Relaxed structures from a DFT study of the aqueous cleavage of the Si-Ge bond of Si(GeH3)(OH)2-GeH3 (a cluster model of SiGe) by H2F3⁻; 3 further explicit waters

They can include metastable forms and fragments. Learned potentials proposed many of the starting structures.

The reactants' complex (3 F, 2 Ge, 16 H, 5 O and 1 Si atoms, charge -1, singlet), relaxed in B3LYP-D4 in a continuum of water:
27
pbc="F F F"
O 0.634 -1.178 0.113
Si 1.117 0.365 -0.293
O -0.108 1.449 -0.011
Ge 1.673 0.274 -2.618
Ge 2.913 1.033 1.141
F -2.503 -0.28 -2.682
F -3.268 -1.176 1.12
F -1.812 1.761 -1.928
O -1.892 -1.889 -0.698
O -1.563 0.656 2.298
O 0.257 -1.341 2.762
H -0.957 -1.674 -0.456
H -0.786 1.587 -0.732
H 1.89 1.691 -3.187
H 2.979 -0.524 -2.823
H 0.562 -0.413 -3.438
H 3.477 2.406 0.718
H 4.069 0.011 1.091
H 2.441 1.145 2.608
H 0.543 -1.345 1.095
H -2.168 0.733 -2.324
H -2.669 -1.492 0.319
H -2.107 -1.317 -1.482
H -2.251 0.07 1.918
H -1.106 1.03 1.512
H 1.032 -0.988 3.227
H -0.396 -0.595 2.747

The products' complex (3 F, 2 Ge, 16 H, 5 O and 1 Si atoms, charge -1, singlet), relaxed in B3LYP-D4 in a continuum of water:
27
pbc="F F F"
O -1.397 -0.651 0.536
Si -0.113 -1.359 1.241
O 1.211 -0.424 1.346
Ge 0.359 -3.528 0.375
Ge 0.123 2.597 2.824
F -3.358 0.014 -3.193
F -1.368 0.164 -1.921
F -0.587 -1.558 2.782
O 1.011 -0.856 -2.615
O 2.007 0.946 -0.753
O -0.261 2.499 -1.17
H -0.216 3.923 3.531
H 1.53 0.112 0.554
H 0.808 -3.446 -1.1
H 1.492 -4.206 1.172
H -0.886 -4.436 0.435
H 1.433 2.761 2.037
H -1.02 2.234 1.861
H 0.28 1.487 3.876
H 1.047 -1.75 -2.239
H -2.516 0.078 -2.654
H -1.384 -0.361 -0.418
H 0.098 -0.539 -2.42
H 1.805 0.288 -1.461
H 1.286 1.611 -0.859
H -0.746 1.693 -1.465
H -0.636 2.707 -0.3

An intermediate (3 F, 2 Ge, 16 H, 5 O and 1 Si atoms, charge -1, singlet), relaxed in B3LYP-D4 in a continuum of water:
27
pbc="F F F"
O -0.877 0.241 -0.519
Si 0.109 1.073 1.004
O 1.197 -0.225 0.871
Ge -1.864 0.806 2.345
Ge 0.463 3.002 -0.371
F 0.326 -0.323 -2.732
F 0.979 1.758 2.334
F 0.607 -2.62 -2.68
O -1.987 -2.098 0.093
O 2.727 0.194 -1.545
O 0.628 -2.844 0.085
H -0.388 0.067 -1.379
H 1.862 -0.227 1.578
H -2.077 2.047 3.241
H -1.709 -0.406 3.296
H -3.167 0.588 1.543
H -0.513 4.128 0.051
H 1.891 3.565 -0.182
H 0.247 2.766 -1.882
H 0.707 -2.847 -0.891
H 2.374 0.025 -0.65
H -1.096 -2.524 0.186
H -1.359 -0.611 -0.299
H 1.932 0.072 -2.105
H 0.886 -1.933 0.35
H 0.47 -1.58 -2.728
H -2.37 -2.096 0.984

An intermediate (3 F, 2 Ge, 16 H, 5 O and 1 Si atoms, charge -1, singlet), relaxed in B3LYP-D4 in a continuum of water:
27
pbc="F F F"
O 0.195 1.365 -0.59
Si 0.268 -0.294 -0.984
O -1.485 -0.299 -1.389
Ge 0.914 -0.931 -3.205
Ge -0.013 -1.989 0.701
F -2.35 1.01 -3.218
F -3.215 0.416 0.753
F 2.053 -0.242 -0.589
O -1.443 1.833 1.502
O 2.601 0.601 1.943
O 0.203 0.675 3.296
H -0.844 1.789 0.711
H -2.101 -0.145 -0.644
H 1.816 -2.191 -3.177
H -0.249 -1.25 -4.175
H 1.763 0.176 -3.88
H -1.289 -1.811 1.561
H 1.17 -2.134 1.688
H -0.167 -3.375 0.02
H 1.059 1.74 -0.36
H -1.974 0.454 -2.442
H -2.463 1.036 1.132
H -0.905 1.399 2.221
H 2.463 0.295 1.019
H 2.978 1.49 1.859
H 1.065 0.632 2.81
H -0.05 -0.251 3.435

An intermediate (3 F, 2 Ge, 16 H, 5 O and 1 Si atoms, charge -1, singlet), relaxed in B3LYP-D4 in a continuum of water:
27
pbc="F F F"
O -1.23 0.558 1.338
Si 0.041 1.308 2.051
O 1.277 0.293 2.36
Ge 0.581 3.259 0.799
Ge 2.227 -1.596 -0.191
F -0.429 1.778 3.536
F -1.78 -1.949 1.906
F -2.338 -1.544 -1.973
O -1.712 0.64 -1.346
O 0.692 1.064 -2.416
O -1.24 -3.056 -0.126
H -1.572 0.646 -0.366
H 1.614 -0.277 1.597
H 1.702 2.941 -0.21
H 1.08 4.368 1.743
H -0.65 3.772 0.029
H 3.631 -2.323 -0.417
H 1.376 -2.923 -0.515
H 2.142 -1.065 -1.706
H -1.459 -0.373 1.598
H -1.644 -2.527 -0.864
H -2.05 -0.524 -1.686
H -0.813 0.83 -1.745
H 1.107 1.845 -2.015
H 1.249 0.313 -2.123
H -1.532 -2.454 1.005
H -0.268 -3.005 -0.265
